Relaxed crystal structures

Ni2AlB2 (Cmmm), relaxed in r2SCAN:
{"group": "Cmmm", "cell": {"a": 2.953, "b": 10.973, "c": 2.821}, "sites": [["Ni", "4i", 0, 0.1421, 0], ["Al", "2c", 0.5, 0, 0.5], ["B", "4j", 0, 0.2908, 0.5]]}

Re2AlB2 (Cmmm), relaxed in r2SCAN:
{"group": "Cmmm", "cell": {"a": 3.038, "b": 11.514, "c": 3.021}, "sites": [["Re", "4i", 0, 0.1383, 0], ["Al", "2c", 0.5, 0, 0.5], ["B", "4j", 0, 0.2945, 0.5]]}

Mg2AlB2 (Cmmm), relaxed in r2SCAN:
{"group": "Cmmm", "cell": {"a": 3.113, "b": 11.257, "c": 3.688}, "sites": [["Mg", "4i", 0, 0.1386, 0], ["Al", "2c", 0.5, 0, 0.5], ["B", "4j", 0, 0.2824, 0.5]]}

Li2AlB2 (Cmmm), relaxed in r2SCAN:
{"group": "Cmmm", "cell": {"a": 3.056, "b": 10.423, "c": 3.68}, "sites": [["Li", "4i", 0, 0.1455, 0], ["Al", "2c", 0.5, 0, 0.5], ["B", "4j", 0, 0.2759, 0.5]]}

BeAl2B2 (Cmmm), relaxed in r2SCAN:
{"group": "Cmmm", "cell": {"a": 2.99, "b": 9.965, "c": 3.271}, "sites": [["Al", "4i", 0, 0.1298, 0], ["Be", "2c", 0.5, 0, 0.5], ["B", "4j", 0, 0.2967, 0.5]]}

Rh2AlB2 (Cmmm), relaxed in r2SCAN:
{"group": "Cmmm", "cell": {"a": 3.092, "b": 12.076, "c": 2.846}, "sites": [["Rh", "4i", 0, 0.14, 0], ["Al", "2c", 0.5, 0, 0.5], ["B", "4j", 0, 0.2891, 0.5]]}
